Relaxed surfaces of PrMg2Ni7Al2 (R-3m)

Miller indices refer to the conventional cell with roughly a = 5.0 Å, c = 23.8 Å. A slab's termination, or an adsorbate's site, needn't be the most stable one. Unless it was free, the lattice is the bulk crystal's, which may come from another functional.

A (01-15) slab (16 Al, 16 Mg, 56 Ni and 8 Pr atoms), relaxed in r2SCAN:
96
Lattice="10.1901 0 0 2.5475 10.5395 0 0 0 28.203" pbc="T T F"
Pr 10.189 0.326 7.89
Ni 3.884 7.609 8.223
Ni 11.4 7.598 8.225
Ni 6.303 7.435 8.263
Ni 8.98 7.424 8.265
Al 5.241 9.577 8.595
Al 10.046 9.565 8.592
Mg 5.055 5.008 8.861
Mg 10.217 4.961 8.857
Ni 2.352 1.31 9.282
Ni 7.839 1.296 9.282
Ni 2.519 3.532 9.519
Ni 7.674 3.514 9.528
Ni 2.545 6.019 9.571
Ni 7.638 5.971 9.625
Al 7.643 8.766 9.614
Al 2.546 8.51 9.859
Mg 5.095 2.149 10.095
Mg 10.191 2.302 10.355
Ni 3.812 10.332 10.676
Ni 11.472 10.327 10.679
Ni 6.307 10.384 10.683
Ni 8.98 10.379 10.683
Pr 10.121 7.532 10.859
Pr 5.162 7.553 10.87
Ni 1.283 4.507 11.22
Ni 3.82 4.478 11.194
Ni 6.366 4.464 11.2
Ni 8.907 4.492 11.23
Mg 2.57 1.994 11.898
Mg 7.619 1.992 11.895
Al 2.558 6.425 11.916
Al 7.631 6.383 11.977
Ni 2.553 8.808 12.241
Ni 7.639 8.818 12.158
Ni 5.095 0.629 12.534
Ni 10.19 0.595 12.582
Ni 5.088 2.991 12.816
Ni 10.198 2.998 12.861
Al 5.101 5.426 12.999
Al 10.184 5.429 12.992
Mg 5.087 9.807 13.286
Mg 10.198 9.806 13.256
Ni 3.82 7.301 13.809
Ni 6.372 7.315 13.805
Ni 8.91 7.311 13.799
Ni 11.469 7.297 13.803
Pr 2.549 4.405 14.084
Pr 7.642 4.359 14.119
Ni 3.818 1.448 14.398
Ni 1.28 1.453 14.404
Ni 6.37 1.462 14.394
Ni 8.911 1.466 14.4
Mg 2.54 9.497 14.947
Mg 7.65 9.496 14.917
Al 5.089 3.337 15.204
Al 10.196 3.334 15.211
Ni 10.182 5.766 15.342
Ni 5.102 5.773 15.387
Ni 10.19 8.168 15.621
Ni 5.095 8.135 15.669
Ni 5.098 10.485 16.045
Ni 10.185 10.495 15.962
Al 2.559 2.381 16.226
Al 7.632 2.338 16.287
Mg 2.571 6.772 16.308
Mg 7.62 6.769 16.305
Ni 1.284 4.272 16.973
Ni 3.824 4.3 17.003
Ni 6.37 4.285 17.009
Ni 8.907 4.257 16.983
Pr 5.028 1.211 17.333
Pr 10.259 1.232 17.344
Ni 3.757 8.924 17.52
Ni 6.43 8.919 17.52
Ni 8.925 8.971 17.527
Ni 11.455 8.976 17.524
Mg 10.19 6.461 17.848
Mg 5.095 6.614 18.108
Al 7.644 0.254 18.344
Ni 7.645 2.745 18.632
Ni 2.552 2.792 18.578
Al 5.095 10.537 18.589
Ni 2.516 5.25 18.675
Ni 7.671 5.231 18.684
Ni 2.351 7.468 18.921
Ni 7.838 7.453 18.921
Mg 5.135 3.755 19.342
Mg 10.164 3.802 19.346
Al 2.691 9.738 19.611
Al 7.497 9.726 19.608
Ni 1.211 1.339 19.938
Ni 3.887 1.329 19.94
Ni 6.306 1.154 19.98
Ni 8.98 1.166 19.978
Pr 10.191 8.437 20.313

A (01-18) slab (10 Al, 10 Mg, 35 Ni and 5 Pr atoms), relaxed in r2SCAN:
60
Lattice="5.095 0 0 0 13.9803 0 0 0 26.6634" pbc="T T F"
Al 0 6.062 7.296
Ni 2.548 7.153 7.954
Ni 1.216 13.681 8.281
Ni 3.879 13.681 8.281
Pr 2.548 3.439 8.38
Mg 0 11.144 8.38
Ni 2.548 9.369 8.681
Al 0 1.626 9.129
Mg 0 8.164 9.125
Ni 1.256 5.689 9.237
Ni 3.839 5.689 9.237
Ni 2.548 11.871 9.234
Al 2.548 0.544 9.96
Ni 0 3.811 10.108
Ni 1.286 10.074 10.505
Ni 3.809 10.074 10.505
Mg 2.548 7.517 10.697
Pr 0 13.197 10.9
Ni 0 5.947 11.198
Ni 1.275 2.055 11.261
Ni 3.82 2.055 11.261
Mg 2.548 4.563 11.479
Al 2.548 11.811 11.593
Ni 0 8.27 11.829
Ni 2.548 0.176 12.393
Al 0 10.619 12.432
Mg 0 3.849 12.987
Ni 1.293 6.481 13.079
Ni 3.803 6.481 13.079
Ni 2.548 2.402 13.332
Pr 2.548 9.392 13.332
Ni 1.293 12.303 13.585
Ni 3.803 12.303 13.585
Mg 0 0.954 13.676
Al 0 8.165 14.232
Ni 2.548 4.628 14.27
Ni 0 10.514 14.835
Al 2.548 6.973 15.071
Mg 2.548 0.241 15.184
Ni 1.275 2.749 15.402
Ni 3.82 2.749 15.402
Ni 0 12.837 15.465
Pr 0 5.587 15.763
Mg 2.548 11.267 15.966
Ni 1.286 8.71 16.158
Ni 3.809 8.71 16.158
Ni 0 0.993 16.555
Al 2.548 4.26 16.704
Ni 2.548 6.913 17.429
Ni 1.256 13.095 17.426
Ni 3.839 13.095 17.426
Al 0 3.178 17.535
Mg 0 10.62 17.538
Ni 2.548 9.415 17.983
Pr 2.548 1.364 18.283
Mg 0 7.64 18.284
Ni 1.216 5.103 18.382
Ni 3.879 5.103 18.382
Ni 2.548 11.631 18.709
Al 0 12.722 19.368

A (0001) slab (12 Al, 12 Mg, 42 Ni and 6 Pr atoms), relaxed in r2SCAN with the first 27 atoms held:
72
Lattice="8.8249 0 0 -4.4124 7.6426 0 0 0 29.2702" pbc="T T F"
Al 0 0 12.038
Al 2.942 0 12.019
Pr 5.883 0 12.029
Al -1.471 2.548 12.019
Pr 1.471 2.548 12.029
Al 4.412 2.548 12.038
Pr -2.942 5.095 12.029
Al 0 5.095 12.038
Al 2.942 5.095 12.019
Ni 1.473 0 13.94
Ni -0.737 1.276 13.94
Ni 3.676 1.271 13.94
Ni 5.886 2.548 13.94
Ni -0.737 3.819 13.94
Ni 3.676 3.824 13.94
Ni 1.473 5.095 13.94
Ni -0.737 6.371 13.94
Ni 3.676 6.367 13.94
Mg 5.883 0 15.33
Mg 1.471 2.548 15.33
Mg -2.942 5.095 15.33
Ni 0 0 15.803
Ni 4.412 2.548 15.803
Ni 0 5.095 15.803
Mg 2.942 0 16.277
Mg -1.471 2.548 16.277
Mg 2.942 5.095 16.277
Mg 0.002 0.004 7.899
Mg 4.415 2.543 7.899
Mg -0.005 5.095 7.899
Ni 2.942 0 8.273
Ni -1.471 2.548 8.273
Ni 2.942 5.095 8.273
Mg 5.884 -0.001 8.759
Mg 1.471 2.548 8.759
Mg -2.942 5.095 8.759
Ni 1.477 0 10.107
Ni -0.739 1.279 10.107
Ni 3.673 1.268 10.107
Ni 5.89 2.548 10.107
Ni -0.738 3.816 10.107
Ni 3.674 3.826 10.105
Ni 1.477 5.095 10.105
Ni -0.738 6.375 10.107
Ni 3.674 6.364 10.105
Ni 7.334 0.058 17.599
Ni 2.921 2.49 17.599
Ni 0.696 3.775 17.599
Ni 5.208 3.81 17.599
Ni -3.617 6.38 17.599
Ni 0.696 6.415 17.599
Ni 0.735 1.274 17.719
Ni 5.148 1.274 17.719
Ni -1.471 5.095 17.719
Al 1.598 2.768 19.534
Al 4.279 2.779 19.514
Al 0.267 5.095 19.514
Al 5.629 5.095 19.534
Al 1.598 7.423 19.534
Al 4.279 7.412 19.514
Pr 2.942 0 19.627
Pr -1.471 2.548 19.627
Ni 0.734 1.272 21.24
Ni 5.147 1.276 21.24
Ni -1.468 5.095 21.24
Ni 7.357 0.159 21.421
Ni 2.945 2.388 21.421
Ni 0.596 3.744 21.421
Ni 5.284 3.739 21.421
Ni 0.596 6.446 21.421
Ni -3.541 6.451 21.421
Pr 2.942 5.095 22.059
